Relaxed structures: Fm-3m Al(111) on P63mc CuI(11-20)

15 cells of Al(111) on 2 of CuI(11-20), with [13-4] along [1-101]; the film is strained by −0.1% and −1.0% in the plane and +0.6% along its normal. The learned potential PET-MAD placed the film on the substrate, for up to three pairs of terminations. DFT then relaxed up to 6 Å on each side of the interface, with the rest of the substrate held and the rest of the film rigid, and the same atoms of each slab alone.

The interface (Al90Cu36I36), relaxed in r2SCAN+rVV10:
162
Lattice="6.9639 7.3022 0 -6.9639 7.3022 0 0 0 44.8" pbc="T T F"
I 1.312 2.45 6.969
I -2.161 4.864 6.977
I 1.312 9.752 6.969
I -2.161 12.166 6.977
Cu -3.51 10.418 8.231
Cu 3.454 10.418 8.231
Cu -0.021 4.194 8.253
Cu -0.021 11.496 8.253
Cu 0.102 1.648 9.027
Cu -3.382 5.674 9.028
Cu 3.582 5.674 9.028
Cu 0.102 8.95 9.027
I -5.857 6.29 9.195
I 1.107 6.29 9.195
I -2.375 8.331 9.193
I 4.588 8.331 9.193
Cu 0.1 4.87 11.05
Cu 0.1 12.172 11.05
Cu -3.384 9.737 11.056
Cu 3.58 9.737 11.056
I 1.001 2.471 11.309
I -2.482 4.836 11.306
I 4.482 4.836 11.306
I 1.001 9.774 11.309
Cu 0.002 1.217 13.338
Cu -3.48 6.085 13.338
I 0.901 6.085 13.338
Cu 3.484 6.085 13.338
I -2.581 8.519 13.338
Cu 0.002 8.519 13.338
I 4.383 8.519 13.338
I 0.901 13.387 13.338
I 0.901 2.434 15.446
I -2.581 4.868 15.446
Cu 0.002 4.868 15.446
I 4.383 4.868 15.446
Cu -3.48 9.736 15.446
I 0.901 9.736 15.446
Cu 3.484 9.736 15.446
Cu 0.002 12.17 15.446
Cu 0.002 1.217 17.554
Cu -3.48 6.085 17.554
I 0.901 6.085 17.554
Cu 3.484 6.085 17.554
I -2.581 8.519 17.554
Cu 0.002 8.519 17.554
I 4.383 8.519 17.554
I 0.901 13.387 17.554
I 0.947 2.485 19.563
I 4.435 4.83 19.579
I -2.547 4.872 19.616
I 0.936 9.768 19.597
Cu 0.037 4.917 19.72
Cu -3.432 9.688 19.732
Cu 3.52 9.748 19.682
Cu 0.06 12.21 19.72
Cu 0.049 1.198 21.619
Cu 3.559 6.136 21.614
Cu -3.459 6.094 21.735
Cu -0.001 8.549 21.696
I 1.003 6.189 21.794
I 4.459 8.526 21.819
I 0.953 13.424 21.837
I -2.547 8.49 21.862
I 1.185 2.685 23.367
I -2.17 4.721 23.468
I 1.073 9.993 23.498
I -2.385 12.056 23.495
Cu 0.252 6.183 24.407
Cu -3.662 8.823 24.388
Cu 0.2 12.634 24.386
Cu 4.52 8.921 24.468
Al -6.593 7.168 26.178
Al 1.795 7.168 26.192
Al 0.383 9.603 26.234
Al -0.972 2.312 26.341
Al 1.79 2.307 26.263
Al -2.406 4.756 26.251
Al 3.188 4.764 26.29
Al -3.773 7.173 26.253
Al -1.01 7.209 26.276
Al 4.546 7.185 26.26
Al -2.352 9.623 26.328
Al 1.782 12.085 26.32
Al 0.411 4.694 26.372
Al 3.131 9.643 26.369
Al -1.011 12.049 26.443
Al -1.002 5.574 28.642
Al 1.79 5.583 28.649
Al -5.166 8.009 28.617
Al -2.401 8.009 28.631
Al 0.397 7.989 28.613
Al 3.188 8.002 28.638
Al 5.955 8 28.625
Al -2.396 3.147 28.655
Al 0.409 3.116 28.686
Al -3.778 5.561 28.676
Al 4.554 5.562 28.686
Al -3.783 10.44 28.657
Al -0.989 10.427 28.702
Al 1.759 10.435 28.662
Al 0.404 12.903 28.651
Al 0.394 1.507 30.965
Al -0.999 3.941 30.965
Al 1.787 3.941 30.965
Al -5.177 6.375 30.965
Al -2.391 6.375 30.965
Al 0.394 6.375 30.965
Al 3.18 6.375 30.965
Al 5.965 6.375 30.965
Al -3.784 8.809 30.965
Al -0.999 8.809 30.965
Al 1.787 8.809 30.965
Al 4.572 8.809 30.965
Al -2.391 11.243 30.965
Al 0.394 11.243 30.965
Al 3.18 11.243 30.965
Al -0.999 2.318 33.276
Al 1.787 2.318 33.276
Al -2.391 4.752 33.276
Al 0.394 4.752 33.276
Al 3.18 4.752 33.276
Al -6.57 7.186 33.276
Al -3.784 7.186 33.276
Al -0.999 7.186 33.276
Al 1.787 7.186 33.276
Al 4.572 7.186 33.276
Al -2.391 9.62 33.276
Al 0.394 9.62 33.276
Al 3.18 9.62 33.276
Al -0.999 12.054 33.276
Al 1.787 12.054 33.276
Al -2.388 3.134 35.581
Al 0.397 3.134 35.581
Al -3.781 5.568 35.581
Al -0.995 5.568 35.581
Al 1.79 5.568 35.581
Al 4.576 5.568 35.581
Al -5.174 8.002 35.581
Al -2.388 8.002 35.581
Al 0.397 8.002 35.581
Al 3.183 8.002 35.581
Al 5.969 8.002 35.581
Al -3.781 10.436 35.581
Al -0.995 10.436 35.581
Al 1.79 10.436 35.581
Al 0.397 12.87 35.581
Al 0.396 1.519 37.907
Al -0.996 3.953 37.907
Al 1.789 3.953 37.907
Al -5.175 6.387 37.907
Al -2.389 6.387 37.907
Al 0.396 6.387 37.907
Al 3.182 6.387 37.907
Al 5.968 6.387 37.907
Al -3.782 8.821 37.907
Al -0.996 8.821 37.907
Al 1.789 8.821 37.907
Al 4.575 8.821 37.907
Al -2.389 11.255 37.907
Al 0.396 11.255 37.907
Al 3.182 11.255 37.907

The strained slab of Fm-3m Al(111) alone (Al90), relaxed in r2SCAN+rVV10:
90
Lattice="6.9639 7.3022 0 -6.9639 7.3022 0 0 0 25.6" pbc="T T F"
Al -0.99 2.328 7.011
Al 1.795 2.328 7.011
Al -2.383 4.762 7.011
Al 0.402 4.762 7.011
Al 3.188 4.762 7.011
Al -6.561 7.196 7.011
Al -3.776 7.196 7.011
Al -0.99 7.196 7.011
Al 1.795 7.196 7.011
Al 4.581 7.196 7.011
Al -2.383 9.63 7.011
Al 0.402 9.63 7.011
Al 3.188 9.63 7.011
Al -0.99 12.064 7.011
Al 1.795 12.064 7.011
Al -2.383 3.151 9.356
Al 0.402 3.151 9.356
Al -3.776 5.585 9.356
Al -0.991 5.585 9.356
Al 1.795 5.585 9.356
Al 4.58 5.585 9.356
Al -5.169 8.019 9.356
Al -2.383 8.019 9.356
Al 0.402 8.019 9.356
Al 3.188 8.019 9.356
Al 5.973 8.019 9.356
Al -3.776 10.453 9.356
Al -0.991 10.453 9.356
Al 1.795 10.453 9.356
Al 0.402 12.887 9.356
Al 0.402 1.534 11.644
Al -3.776 3.968 11.644
Al -0.991 3.968 11.644
Al 1.795 3.968 11.644
Al -5.169 6.402 11.644
Al -2.383 6.402 11.644
Al 0.402 6.402 11.644
Al 3.188 6.402 11.644
Al 5.973 6.402 11.644
Al -3.776 8.836 11.644
Al -0.991 8.836 11.644
Al 1.795 8.836 11.644
Al 4.581 8.836 11.644
Al -2.383 11.27 11.644
Al 0.402 11.27 11.644
Al -0.991 2.345 13.954
Al 1.795 2.345 13.954
Al -2.383 4.779 13.954
Al 0.402 4.779 13.954
Al 3.188 4.779 13.954
Al -6.562 7.213 13.954
Al -3.776 7.213 13.954
Al -0.991 7.213 13.954
Al 1.795 7.213 13.954
Al 4.581 7.213 13.954
Al -2.383 9.648 13.954
Al 0.402 9.648 13.954
Al 3.188 9.648 13.954
Al -0.991 12.082 13.954
Al 1.795 12.082 13.954
Al -2.38 3.161 16.259
Al 0.406 3.161 16.259
Al -3.773 5.595 16.259
Al -0.987 5.595 16.259
Al 1.798 5.595 16.259
Al 4.584 5.595 16.259
Al -5.165 8.029 16.259
Al -2.38 8.03 16.259
Al 0.406 8.03 16.259
Al 3.191 8.03 16.259
Al 5.977 8.03 16.259
Al -3.773 10.463 16.259
Al -0.987 10.463 16.259
Al 1.798 10.463 16.259
Al 0.406 12.898 16.259
Al 0.404 1.546 18.586
Al -3.774 3.98 18.586
Al -0.988 3.98 18.586
Al 1.797 3.98 18.586
Al -5.167 6.414 18.586
Al -2.381 6.414 18.586
Al 0.404 6.414 18.586
Al 3.19 6.414 18.586
Al 5.976 6.414 18.586
Al -3.774 8.848 18.586
Al -0.988 8.848 18.586
Al 1.797 8.848 18.586
Al 4.583 8.848 18.586
Al -2.381 11.282 18.586
Al 0.404 11.282 18.586
